Relaxed structures: Ba2Bi2O7

In Ba2Bi2O7, one Bi atom in 8 (site 1 of 2) was replaced by Ge, As or Sb. All runs used one cell of 44 atoms, in which the atoms and the lattice relaxed.

Ge substituting for Bi (site 1 of 2) in Ba2Bi2O7 (Imma), 1 in 8, relaxed in r2SCAN:
{"group": "P2/m", "cell": {"a": 8.099, "b": 7.953, "c": 10.962, "beta": 90.73}, "sites": [["Ba", "1a", 0, 0, 0], ["Ba", "1c", 0, 0, 0.5], ["Ba", "1e", 0.5, 0.5, 0], ["Ba", "1h", 0.5, 0.5, 0.5], ["Ba", "4o", 0.2483, 0.2534, 0.7544], ["Bi", "1d", 0.5, 0, 0], ["Bi", "1f", 0, 0.5, 0.5], ["Bi", "1g", 0.5, 0, 0.5], ["Bi", "4o", 0.2448, 0.2534, 0.2452], ["Ge", "1b", 0, 0.5, 0], ["O", "2m", 0.1417, 0, 0.2421], ["O", "2m", 0.2833, 0, 0.9068], ["O", "2m", 0.2864, 0, 0.5959], ["O", "2n", 0.1979, 0.5, 0.9231], ["O", "2n", 0.2172, 0.5, 0.5925], ["O", "2n", 0.3561, 0.5, 0.2505], ["O", "4o", 0.063, 0.3127, 0.1129], ["O", "4o", 0.0633, 0.2966, 0.3783], ["O", "4o", 0.4263, 0.2033, 0.3804], ["O", "4o", 0.4313, 0.2046, 0.1173]]}

Ge substituting for Bi (site 1 of 2) in Ba2Bi2O7 (Imma), 1 in 8, relaxed in PBEsol:
{"group": "P2/m", "cell": {"a": 8.067, "b": 7.937, "c": 10.93, "beta": 90.75}, "sites": [["Ba", "1a", 0, 0, 0], ["Ba", "1c", 0, 0, 0.5], ["Ba", "1e", 0.5, 0.5, 0], ["Ba", "1h", 0.5, 0.5, 0.5], ["Ba", "4o", 0.2481, 0.2532, 0.7544], ["Bi", "1d", 0.5, 0, 0], ["Bi", "1f", 0, 0.5, 0.5], ["Bi", "1g", 0.5, 0, 0.5], ["Bi", "4o", 0.2447, 0.2534, 0.245], ["Ge", "1b", 0, 0.5, 0], ["O", "2m", 0.1399, 0, 0.2415], ["O", "2m", 0.2809, 0, 0.9061], ["O", "2m", 0.284, 0, 0.5969], ["O", "2n", 0.2007, 0.5, 0.9228], ["O", "2n", 0.2193, 0.5, 0.5937], ["O", "2n", 0.3583, 0.5, 0.2507], ["O", "4o", 0.0594, 0.3109, 0.113], ["O", "4o", 0.0609, 0.294, 0.3787], ["O", "4o", 0.4291, 0.2057, 0.3805], ["O", "4o", 0.4343, 0.2069, 0.1173]]}

Ge substituting for Bi (site 1 of 2) in Ba2Bi2O7 (Imma), 1 in 8, relaxed in HSE06:
{"group": "P2/m", "cell": {"a": 8.051, "b": 7.907, "c": 10.937, "beta": 90.84}, "sites": [["Ba", "1a", 0, 0, 0], ["Ba", "1c", 0, 0, 0.5], ["Ba", "1e", 0.5, 0.5, 0], ["Ba", "1h", 0.5, 0.5, 0.5], ["Ba", "4o", 0.2485, 0.2527, 0.7537], ["Bi", "1d", 0.5, 0, 0], ["Bi", "1f", 0, 0.5, 0.5], ["Bi", "1g", 0.5, 0, 0.5], ["Bi", "4o", 0.2443, 0.2535, 0.2454], ["Ge", "1b", 0, 0.5, 0], ["O", "2m", 0.1434, 0, 0.2413], ["O", "2m", 0.2848, 0, 0.9063], ["O", "2m", 0.2877, 0, 0.5949], ["O", "2n", 0.2003, 0.5, 0.9224], ["O", "2n", 0.2163, 0.5, 0.5922], ["O", "2n", 0.3528, 0.5, 0.2503], ["O", "4o", 0.0628, 0.314, 0.1136], ["O", "4o", 0.0648, 0.2972, 0.3783], ["O", "4o", 0.4247, 0.2023, 0.3799], ["O", "4o", 0.4281, 0.204, 0.1169]]}

As substituting for Bi (site 1 of 2) in Ba2Bi2O7 (Imma), 1 in 8, relaxed in r2SCAN:
{"group": "P2/m", "cell": {"a": 8.111, "b": 7.938, "c": 10.924, "beta": 90.78}, "sites": [["As", "1b", 0, 0.5, 0], ["Ba", "1a", 0, 0, 0], ["Ba", "1c", 0, 0, 0.5], ["Ba", "1e", 0.5, 0.5, 0], ["Ba", "1h", 0.5, 0.5, 0.5], ["Ba", "4o", 0.2474, 0.2539, 0.7551], ["Bi", "1d", 0.5, 0, 0], ["Bi", "1f", 0, 0.5, 0.5], ["Bi", "1g", 0.5, 0, 0.5], ["Bi", "4o", 0.244, 0.2538, 0.2446], ["O", "2m", 0.1395, 0, 0.2397], ["O", "2m", 0.2834, 0, 0.9067], ["O", "2m", 0.2869, 0, 0.5968], ["O", "2n", 0.1955, 0.5, 0.9334], ["O", "2n", 0.2171, 0.5, 0.5925], ["O", "2n", 0.3552, 0.5, 0.2494], ["O", "4o", 0.0564, 0.3163, 0.1136], ["O", "4o", 0.063, 0.2959, 0.378], ["O", "4o", 0.4252, 0.2035, 0.38], ["O", "4o", 0.4299, 0.2051, 0.1166]]}

As substituting for Bi (site 1 of 2) in Ba2Bi2O7 (Imma), 1 in 8, relaxed in PBEsol:
{"group": "P2/m", "cell": {"a": 8.084, "b": 7.923, "c": 10.893, "beta": 90.78}, "sites": [["As", "1b", 0, 0.5, 0], ["Ba", "1a", 0, 0, 0], ["Ba", "1c", 0, 0, 0.5], ["Ba", "1e", 0.5, 0.5, 0], ["Ba", "1h", 0.5, 0.5, 0.5], ["Ba", "4o", 0.2478, 0.2533, 0.7547], ["Bi", "1d", 0.5, 0, 0], ["Bi", "1f", 0, 0.5, 0.5], ["Bi", "1g", 0.5, 0, 0.5], ["Bi", "4o", 0.2441, 0.2538, 0.2446], ["O", "2m", 0.1377, 0, 0.239], ["O", "2m", 0.2809, 0, 0.9061], ["O", "2m", 0.2845, 0, 0.5975], ["O", "2n", 0.1983, 0.5, 0.9335], ["O", "2n", 0.219, 0.5, 0.5936], ["O", "2n", 0.3575, 0.5, 0.2498], ["O", "4o", 0.0534, 0.3152, 0.1138], ["O", "4o", 0.0606, 0.2932, 0.3783], ["O", "4o", 0.4282, 0.2058, 0.3801], ["O", "4o", 0.433, 0.2075, 0.1167]]}

As substituting for Bi (site 1 of 2) in Ba2Bi2O7 (Imma), 1 in 8, relaxed in HSE06:
{"group": "P2/m", "cell": {"a": 8.08, "b": 7.895, "c": 10.88, "beta": 90.75}, "sites": [["As", "1b", 0, 0.5, 0], ["Ba", "1a", 0, 0, 0], ["Ba", "1c", 0, 0, 0.5], ["Ba", "1e", 0.5, 0.5, 0], ["Ba", "1h", 0.5, 0.5, 0.5], ["Ba", "4o", 0.2456, 0.2538, 0.7554], ["Bi", "1d", 0.5, 0, 0], ["Bi", "1f", 0, 0.5, 0.5], ["Bi", "1g", 0.5, 0, 0.5], ["Bi", "4o", 0.2444, 0.2537, 0.2446], ["O", "2m", 0.1425, 0, 0.2392], ["O", "2m", 0.2846, 0, 0.907], ["O", "2m", 0.2879, 0, 0.5961], ["O", "2n", 0.1943, 0.5, 0.9313], ["O", "2n", 0.2159, 0.5, 0.592], ["O", "2n", 0.3521, 0.5, 0.2495], ["O", "4o", 0.06, 0.3158, 0.1131], ["O", "4o", 0.0644, 0.2968, 0.3776], ["O", "4o", 0.4232, 0.2026, 0.3802], ["O", "4o", 0.4287, 0.2043, 0.1169]]}

Sb substituting for Bi (site 1 of 2) in Ba2Bi2O7 (Imma), 1 in 8, relaxed in r2SCAN:
{"group": "P2/m", "cell": {"a": 8.154, "b": 7.974, "c": 10.982, "beta": 90.29}, "sites": [["Ba", "1a", 0, 0, 0], ["Ba", "1c", 0, 0, 0.5], ["Ba", "1e", 0.5, 0.5, 0], ["Ba", "1h", 0.5, 0.5, 0.5], ["Ba", "4o", 0.249, 0.2522, 0.7527], ["Bi", "1d", 0.5, 0, 0], ["Bi", "1f", 0, 0.5, 0.5], ["Bi", "1g", 0.5, 0, 0.5], ["Bi", "4o", 0.2477, 0.2516, 0.2476], ["O", "2m", 0.1445, 0, 0.2441], ["O", "2m", 0.2843, 0, 0.9081], ["O", "2m", 0.2858, 0, 0.5934], ["O", "2n", 0.2075, 0.5, 0.9162], ["O", "2n", 0.2157, 0.5, 0.5912], ["O", "2n", 0.3527, 0.5, 0.2505], ["O", "4o", 0.0648, 0.2959, 0.3787], ["O", "4o", 0.0657, 0.3066, 0.1149], ["O", "4o", 0.4292, 0.2038, 0.3805], ["O", "4o", 0.4317, 0.2042, 0.1184], ["Sb", "1b", 0, 0.5, 0]]}

Sb substituting for Bi (site 1 of 2) in Ba2Bi2O7 (Imma), 1 in 8, relaxed in PBEsol:
{"group": "P2/m", "cell": {"a": 8.125, "b": 7.96, "c": 10.95, "beta": 90.27}, "sites": [["Ba", "1a", 0, 0, 0], ["Ba", "1c", 0, 0, 0.5], ["Ba", "1e", 0.5, 0.5, 0], ["Ba", "1h", 0.5, 0.5, 0.5], ["Ba", "4o", 0.249, 0.2519, 0.7525], ["Bi", "1d", 0.5, 0, 0], ["Bi", "1f", 0, 0.5, 0.5], ["Bi", "1g", 0.5, 0, 0.5], ["Bi", "4o", 0.2478, 0.2515, 0.2477], ["O", "2m", 0.1428, 0, 0.244], ["O", "2m", 0.2821, 0, 0.9074], ["O", "2m", 0.2834, 0, 0.5942], ["O", "2n", 0.2097, 0.5, 0.9158], ["O", "2n", 0.2178, 0.5, 0.5923], ["O", "2n", 0.3548, 0.5, 0.2507], ["O", "4o", 0.0623, 0.2934, 0.3791], ["O", "4o", 0.0628, 0.3042, 0.1152], ["O", "4o", 0.4323, 0.2061, 0.3806], ["O", "4o", 0.4348, 0.2066, 0.1184], ["Sb", "1b", 0, 0.5, 0]]}

Sb substituting for Bi (site 1 of 2) in Ba2Bi2O7 (Imma), 1 in 8, relaxed in HSE06:
{"group": "P2/m", "cell": {"a": 8.124, "b": 7.929, "c": 10.943, "beta": 90.29}, "sites": [["Ba", "1a", 0, 0, 0], ["Ba", "1c", 0, 0, 0.5], ["Ba", "1e", 0.5, 0.5, 0], ["Ba", "1h", 0.5, 0.5, 0.5], ["Ba", "4o", 0.2486, 0.2521, 0.7527], ["Bi", "1d", 0.5, 0, 0], ["Bi", "1f", 0, 0.5, 0.5], ["Bi", "1g", 0.5, 0, 0.5], ["Bi", "4o", 0.2479, 0.2515, 0.2477], ["O", "2m", 0.1475, 0, 0.244], ["O", "2m", 0.2855, 0, 0.9084], ["O", "2m", 0.2869, 0, 0.5929], ["O", "2n", 0.2069, 0.5, 0.9153], ["O", "2n", 0.2145, 0.5, 0.5907], ["O", "2n", 0.3496, 0.5, 0.2505], ["O", "4o", 0.0665, 0.2968, 0.3786], ["O", "4o", 0.0678, 0.3067, 0.1149], ["O", "4o", 0.4274, 0.2028, 0.3805], ["O", "4o", 0.4301, 0.2033, 0.1186], ["Sb", "1b", 0, 0.5, 0]]}
